Relaxed structures from a DFT study of one Mo atom on free-standing monolayer h-BN with a four-atom hole (one N and its three neighbours) whose 6 rim atoms are replaced by O

They can include metastable forms and reference structures, such as a clean host or a free molecule. Learned potentials proposed many of the starting structures, and made any amorphous part.

A slab (B33MoN29O6, net moment 4 μB), relaxed in r2SCAN+rVV10:
69
Lattice="14.9964 0 0 -7.4982 12.9873 0 0 0 14" pbc="T T F"
N 7.497 0.002 6.146
B 3.714 0.67 6.116
B 6.242 0.72 6.139
B 8.752 0.72 6.14
B 11.28 0.67 6.117
N 3.683 2.127 6.118
N 11.311 2.127 6.118
N 6.232 2.162 6.133
N 8.762 2.162 6.133
O -1.2 2.257 6.091
O 1.198 2.257 6.091
B -0.001 2.934 6.108
B 2.437 2.882 6.117
B 4.96 2.864 6.13
B 7.497 2.883 6.134
B 10.034 2.864 6.13
B 12.557 2.882 6.117
N -2.492 4.328 6.133
N 2.49 4.328 6.134
N 4.988 4.317 6.133
N 7.497 4.329 6.132
N 10.006 4.317 6.133
N -0.001 4.363 6.131
B 3.744 5.047 6.14
B 11.25 5.046 6.14
B -1.254 5.067 6.143
B 1.251 5.067 6.143
B 6.245 5.052 6.134
B 8.749 5.052 6.134
N 3.75 6.492 6.147
N 6.253 6.508 6.133
N 8.741 6.508 6.133
N 11.244 6.492 6.146
B 4.999 7.22 6.14
B 9.995 7.22 6.14
B 7.497 7.259 6.13
N -4.997 8.666 6.133
N 4.995 8.666 6.134
N 7.497 8.733 6.118
B -3.738 9.369 6.142
B 3.735 9.369 6.143
B 6.22 9.435 6.117
B 8.774 9.435 6.116
O -6.145 10.821 6.09
N -3.721 10.806 6.13
N 3.718 10.806 6.131
O 6.142 10.82 6.09
B -4.959 11.52 6.107
B -2.485 11.538 6.142
B 2.482 11.538 6.143
B 4.956 11.52 6.108
O -4.946 12.897 6.09
O 4.943 12.897 6.09
N -2.506 12.981 6.133
N 2.503 12.981 6.133
N -1.253 6.502 6.157
N 1.25 6.502 6.157
B -2.502 7.214 6.155
B -0.001 7.219 6.162
B 2.5 7.214 6.156
N -2.494 8.653 6.156
N -0.001 8.658 6.167
N 2.492 8.653 6.157
B -1.248 9.378 6.162
B 1.245 9.378 6.162
N -1.243 10.82 6.156
N 1.24 10.82 6.157
B -0.001 11.546 6.155
Mo -7.498 12.986 7.91

A slab (B33MoN29O6, net moment 2 μB), relaxed in r2SCAN+rVV10:
69
Lattice="14.9964 0 0 -7.4982 12.9873 0 0 0 14" pbc="T T F"
N 7.497 0.002 6.144
B 3.714 0.67 6.112
B 6.242 0.72 6.135
B 8.752 0.72 6.135
B 11.28 0.67 6.111
N 3.683 2.127 6.114
N 11.311 2.127 6.111
N 6.232 2.162 6.127
N 8.762 2.162 6.126
O -1.2 2.257 6.086
O 1.198 2.257 6.088
B -0.001 2.934 6.107
B 2.437 2.882 6.115
B 4.96 2.864 6.125
B 7.497 2.883 6.128
B 10.034 2.864 6.123
B 12.557 2.882 6.111
N -2.492 4.328 6.129
N 2.49 4.328 6.136
N 4.988 4.317 6.13
N 7.497 4.329 6.126
N 10.006 4.317 6.126
N -0.001 4.363 6.133
B 3.744 5.047 6.141
B 11.25 5.046 6.135
B -1.254 5.067 6.143
B 1.251 5.067 6.148
B 6.245 5.052 6.13
B 8.749 5.052 6.127
N 3.75 6.492 6.15
N 6.253 6.508 6.129
N 8.741 6.508 6.126
N 11.244 6.492 6.143
B 4.999 7.22 6.14
B 9.995 7.22 6.135
B 7.497 7.259 6.124
N -4.997 8.666 6.129
N 4.994 8.666 6.134
N 7.497 8.733 6.112
B -3.738 9.369 6.14
B 3.735 9.369 6.147
B 6.22 9.435 6.112
B 8.774 9.435 6.111
O -6.144 10.82 6.085
N -3.721 10.805 6.128
N 3.718 10.805 6.133
O 6.141 10.82 6.085
B -4.958 11.52 6.103
B -2.485 11.538 6.14
B 2.482 11.538 6.144
B 4.956 11.52 6.105
O -4.945 12.897 6.087
O 4.943 12.897 6.084
N -2.506 12.98 6.129
N 2.503 12.981 6.13
N -1.253 6.502 6.159
N 1.25 6.502 6.165
B -2.502 7.214 6.155
B -0.001 7.219 6.168
B 2.5 7.214 6.163
N -2.494 8.653 6.156
N -0.001 8.658 6.173
N 2.492 8.652 6.165
B -1.248 9.378 6.164
B 1.245 9.378 6.17
N -1.243 10.82 6.157
N 1.24 10.82 6.161
B -0.001 11.546 6.156
Mo 7.497 12.986 7.916

A slab (B33N29O6), relaxed in r2SCAN+rVV10:
68
Lattice="14.9964 0 0 -7.4982 12.9873 0 0 0 14" pbc="T T F"
N 4.982 0.008 6.998
N 7.486 0.017 6.994
N 9.99 0.008 6.998
B 3.7 0.683 7.002
B 6.231 0.735 6.994
B 8.741 0.735 6.994
B 11.271 0.683 7.002
N 3.672 2.142 7.002
N 11.299 2.142 7.002
N 6.221 2.177 6.991
N 8.75 2.177 6.991
O -1.214 2.272 7.015
O 1.189 2.272 7.014
B -0.013 2.94 7.013
B 2.423 2.895 7.006
B 4.948 2.878 6.994
B 7.486 2.898 6.989
B 10.024 2.878 6.995
B 12.549 2.895 7.006
N -2.504 4.343 7.001
N 2.479 4.343 7
N 4.977 4.332 6.99
N 7.486 4.344 6.985
N 9.995 4.332 6.991
N -0.012 4.375 7.007
B -1.264 5.08 7.002
B 1.239 5.08 7.002
B 3.733 5.061 6.994
B 6.233 5.067 6.987
B 8.738 5.067 6.987
B 11.239 5.061 6.994
N -1.264 6.516 6.997
N 1.238 6.516 6.997
N 3.738 6.507 6.991
N 6.241 6.522 6.987
N 8.73 6.522 6.988
N 11.233 6.507 6.993
B -2.513 7.229 6.995
B -0.013 7.234 6.996
B 2.488 7.229 6.994
B 4.988 7.235 6.99
B 9.984 7.235 6.991
B 7.486 7.274 6.99
N -5.008 8.68 6.995
N -2.506 8.667 6.995
N -0.013 8.673 6.994
N 2.481 8.667 6.994
N 4.983 8.68 6.994
N 7.486 8.747 6.995
B -3.75 9.385 6.997
B -1.259 9.392 6.995
B 1.234 9.392 6.994
B 3.724 9.385 6.996
B 6.208 9.452 6.997
B 8.763 9.452 6.998
O -6.157 10.833 7.002
N -3.734 10.821 7.001
N -1.255 10.834 6.995
N 1.229 10.834 6.995
N 3.709 10.821 7
O 6.132 10.833 7.002
B -4.977 11.539 7.004
B 4.952 11.539 7.003
B -2.498 11.553 6.999
B -0.013 11.56 6.995
B 2.473 11.553 6.998
O -4.956 12.914 7.005
O 4.93 12.914 7.005
